Relaxed structures from a DFT study of atomic Si adsorbed on Rh(111) precovered with 9.9 Si per nm²

They can include metastable forms and reference structures, such as a clean host or a free molecule. Learned potentials proposed many of the starting structures, and made any amorphous part.

A slab (Rh64Si11), relaxed in rev-vdW-DF2 with the first 32 atoms held:
75
Lattice="10.7803 0 0 -5.3901 9.336 0 0 0 22.5" pbc="T T F"
Rh 0 1.556 6
Rh 2.695 1.556 6
Rh 5.39 1.556 6
Rh 8.085 1.556 6
Rh -1.347 3.89 6
Rh 1.347 3.89 6
Rh 4.043 3.89 6
Rh 6.738 3.89 6
Rh -2.695 6.224 6
Rh 0 6.224 6
Rh 2.695 6.224 6
Rh 5.39 6.224 6
Rh -4.043 8.558 6
Rh -1.348 8.558 6
Rh 1.348 8.558 6
Rh 4.043 8.558 6
Rh 1.347 0.778 8.2
Rh 4.043 0.778 8.2
Rh 6.738 0.778 8.2
Rh 9.433 0.778 8.2
Rh 0 3.112 8.2
Rh 2.695 3.112 8.2
Rh 5.39 3.112 8.2
Rh 8.085 3.112 8.2
Rh -1.347 5.446 8.2
Rh 1.347 5.446 8.2
Rh 4.043 5.446 8.2
Rh 6.738 5.446 8.2
Rh -2.695 7.78 8.2
Rh 0 7.78 8.2
Rh 2.695 7.78 8.2
Rh 5.39 7.78 8.2
Rh -0.006 0.011 10.361
Rh 2.692 0.008 10.359
Rh 1.336 2.344 10.367
Rh 4.052 2.339 10.371
Rh 6.743 2.338 10.353
Rh 9.425 2.341 10.375
Rh -2.687 4.68 10.385
Rh -0.008 4.667 10.368
Rh 2.683 4.677 10.351
Rh 5.391 4.673 10.361
Rh -1.364 6.984 10.368
Rh 1.342 7.004 10.352
Rh 4.043 7.004 10.366
Rh 6.737 6.989 10.37
Rh -0.004 9.331 10.353
Rh 2.686 9.331 10.366
Rh 8.062 1.555 12.61
Rh 1.366 3.891 12.623
Rh 4.046 3.889 12.637
Rh 6.707 3.873 12.573
Rh 2.672 6.244 12.604
Rh 5.378 6.229 12.63
Rh 0.011 6.25 12.591
Rh -4.056 8.581 12.57
Rh -1.334 8.582 12.584
Rh 1.316 8.558 12.604
Rh 4.035 8.57 12.623
Rh 2.684 1.549 12.652
Rh 0.023 1.559 12.677
Rh 5.383 1.562 12.671
Rh -1.342 3.878 12.743
Rh -2.712 6.232 12.883
Si 2.576 9.269 14.433
Si 1.338 0.697 14.478
Si 4.05 0.706 14.485
Si 9.396 2.15 14.517
Si 5.402 3.175 14.47
Si 2.771 4.697 14.464
Si 0.147 4.8 14.489
Si 3.972 7.03 14.48
Si -1.086 7.184 14.491
Si 6.548 7.228 14.505
Si 7.887 4.434 14.553

A slab (Rh64Si11), relaxed in rev-vdW-DF2 with the first 32 atoms held:
75
Lattice="10.7803 0 0 -5.3901 9.336 0 0 0 22.5" pbc="T T F"
Rh 0 1.556 6
Rh 2.695 1.556 6
Rh 5.39 1.556 6
Rh 8.085 1.556 6
Rh -1.347 3.89 6
Rh 1.347 3.89 6
Rh 4.043 3.89 6
Rh 6.738 3.89 6
Rh -2.695 6.224 6
Rh 0 6.224 6
Rh 2.695 6.224 6
Rh 5.39 6.224 6
Rh -4.043 8.558 6
Rh -1.348 8.558 6
Rh 1.348 8.558 6
Rh 4.043 8.558 6
Rh 1.347 0.778 8.2
Rh 4.043 0.778 8.2
Rh 6.738 0.778 8.2
Rh 9.433 0.778 8.2
Rh 0 3.112 8.2
Rh 2.695 3.112 8.2
Rh 5.39 3.112 8.2
Rh 8.085 3.112 8.2
Rh -1.347 5.446 8.2
Rh 1.347 5.446 8.2
Rh 4.043 5.446 8.2
Rh 6.738 5.446 8.2
Rh -2.695 7.78 8.2
Rh 0 7.78 8.2
Rh 2.695 7.78 8.2
Rh 5.39 7.78 8.2
Rh 0.003 9.328 10.349
Rh 2.689 0.009 10.364
Rh 10.773 0.004 10.364
Rh 1.334 2.341 10.359
Rh 4.049 2.34 10.367
Rh 6.737 2.348 10.364
Rh 9.426 2.339 10.362
Rh -2.687 4.678 10.353
Rh -0.002 4.673 10.365
Rh 2.681 4.687 10.36
Rh 5.395 4.668 10.364
Rh -1.354 6.995 10.358
Rh 1.343 7.003 10.398
Rh 4.033 7.002 10.382
Rh 6.735 6.994 10.355
Rh 2.692 9.33 10.361
Rh 8.056 1.569 12.628
Rh -1.393 3.884 12.628
Rh 1.348 3.864 12.576
Rh 4.054 3.875 12.597
Rh 6.73 3.882 12.608
Rh 5.396 6.208 12.642
Rh -4.06 8.566 12.601
Rh -1.349 8.586 12.557
Rh 1.317 8.579 12.645
Rh 4.038 8.564 12.596
Rh 0.011 1.548 12.67
Rh 2.671 1.546 12.672
Rh 5.372 1.567 12.664
Rh -2.717 6.205 12.661
Rh -0.045 6.216 12.718
Rh 2.684 6.201 12.805
Si 5.439 3.21 14.438
Si 8.098 0.02 14.452
Si 1.299 0.696 14.479
Si 4.059 0.695 14.468
Si 9.401 2.321 14.463
Si 2.727 4.381 14.483
Si 0.044 4.507 14.481
Si -4.058 7.065 14.465
Si 4.144 7.104 14.51
Si -1.431 7.214 14.499
Si 1.24 7.128 14.582

A slab (Rh64Si11), relaxed in rev-vdW-DF2 with the first 32 atoms held:
75
Lattice="10.7803 0 0 -5.3901 9.336 0 0 0 22.5" pbc="T T F"
Rh 0 1.556 6
Rh 2.695 1.556 6
Rh 5.39 1.556 6
Rh 8.085 1.556 6
Rh -1.347 3.89 6
Rh 1.347 3.89 6
Rh 4.043 3.89 6
Rh 6.738 3.89 6
Rh -2.695 6.224 6
Rh 0 6.224 6
Rh 2.695 6.224 6
Rh 5.39 6.224 6
Rh -4.043 8.558 6
Rh -1.348 8.558 6
Rh 1.348 8.558 6
Rh 4.043 8.558 6
Rh 1.347 0.778 8.2
Rh 4.043 0.778 8.2
Rh 6.738 0.778 8.2
Rh 9.433 0.778 8.2
Rh 0 3.112 8.2
Rh 2.695 3.112 8.2
Rh 5.39 3.112 8.2
Rh 8.085 3.112 8.2
Rh -1.347 5.446 8.2
Rh 1.347 5.446 8.2
Rh 4.043 5.446 8.2
Rh 6.738 5.446 8.2
Rh -2.695 7.78 8.2
Rh 0 7.78 8.2
Rh 2.695 7.78 8.2
Rh 5.39 7.78 8.2
Rh 2.683 4.68 10.349
Rh 2.695 0.006 10.376
Rh 8.084 0 10.366
Rh 10.773 0.003 10.365
Rh 1.342 2.339 10.371
Rh 4.053 2.34 10.36
Rh 6.741 2.345 10.368
Rh 9.429 2.334 10.362
Rh -2.697 4.673 10.352
Rh -0.001 4.673 10.36
Rh 5.392 4.67 10.376
Rh -1.357 7.007 10.376
Rh 1.343 7.008 10.356
Rh 4.042 7.004 10.368
Rh 6.731 6.994 10.356
Rh -0.006 9.329 10.373
Rh 2.672 1.556 12.631
Rh 5.385 1.576 12.603
Rh -1.389 3.89 12.598
Rh 1.339 3.882 12.635
Rh 4.032 3.891 12.612
Rh 6.733 3.886 12.619
Rh -2.71 6.187 12.627
Rh 0 6.227 12.607
Rh 2.668 6.228 12.605
Rh 1.323 8.543 12.641
Rh -4.052 8.567 12.591
Rh 4.029 8.56 12.628
Rh 0.013 1.546 12.661
Rh 8.062 1.566 12.652
Rh 5.395 6.218 12.676
Rh -1.357 8.563 12.707
Si -1.342 2.352 14.45
Si 5.402 3.236 14.431
Si 1.332 0.696 14.467
Si 4.014 1.123 14.545
Si -0.027 4.612 14.473
Si 2.716 4.676 14.451
Si -1.37 6.711 14.547
Si 3.991 7 14.474
Si -4.017 7.086 14.457
Si 2.67 9.32 14.481
Si 0.12 8.594 14.698

A slab (Rh64Si11), relaxed in rev-vdW-DF2 with the first 32 atoms held:
75
Lattice="10.7803 0 0 -5.3901 9.336 0 0 0 22.5" pbc="T T F"
Rh 0 1.556 6
Rh 2.695 1.556 6
Rh 5.39 1.556 6
Rh 8.085 1.556 6
Rh -1.347 3.89 6
Rh 1.347 3.89 6
Rh 4.043 3.89 6
Rh 6.738 3.89 6
Rh -2.695 6.224 6
Rh 0 6.224 6
Rh 2.695 6.224 6
Rh 5.39 6.224 6
Rh -4.043 8.558 6
Rh -1.348 8.558 6
Rh 1.348 8.558 6
Rh 4.043 8.558 6
Rh 1.347 0.778 8.2
Rh 4.043 0.778 8.2
Rh 6.738 0.778 8.2
Rh 9.433 0.778 8.2
Rh 0 3.112 8.2
Rh 2.695 3.112 8.2
Rh 5.39 3.112 8.2
Rh 8.085 3.112 8.2
Rh -1.347 5.446 8.2
Rh 1.347 5.446 8.2
Rh 4.043 5.446 8.2
Rh 6.738 5.446 8.2
Rh -2.695 7.78 8.2
Rh 0 7.78 8.2
Rh 2.695 7.78 8.2
Rh 5.39 7.78 8.2
Rh 1.345 7.003 10.345
Rh 2.692 0.006 10.382
Rh 8.075 0.004 10.378
Rh 10.769 0.011 10.378
Rh 1.331 2.342 10.364
Rh 4.056 2.34 10.364
Rh 6.753 2.341 10.38
Rh 9.42 2.339 10.373
Rh -0.002 4.671 10.351
Rh 2.699 4.67 10.358
Rh 5.397 4.659 10.389
Rh 8.081 4.671 10.351
Rh -1.362 7.004 10.366
Rh 4.042 7.009 10.367
Rh 6.732 7.001 10.354
Rh -0.007 9.327 10.355
Rh 1.307 8.535 12.547
Rh 5.379 1.549 12.565
Rh 2.669 1.557 12.612
Rh -1.373 3.921 12.559
Rh 1.348 3.886 12.602
Rh 6.736 3.881 12.625
Rh -2.721 6.2 12.625
Rh -0.001 6.243 12.612
Rh 2.664 6.236 12.586
Rh -4.063 8.571 12.609
Rh 4.037 8.561 12.627
Rh 0.01 1.561 12.695
Rh 4.038 3.885 12.725
Rh 5.388 6.207 12.651
Rh -1.335 8.574 12.707
Rh 8.065 1.559 12.796
Si 2.513 9.018 14.426
Si 1.356 0.71 14.473
Si 4.031 0.866 14.464
Si -1.124 2.597 14.481
Si 5.459 3.03 14.455
Si 2.648 4.731 14.468
Si 0.053 4.751 14.476
Si -1.361 6.965 14.469
Si 3.998 6.959 14.476
Si -4.048 7.051 14.452
Si 7.538 1.908 15.222
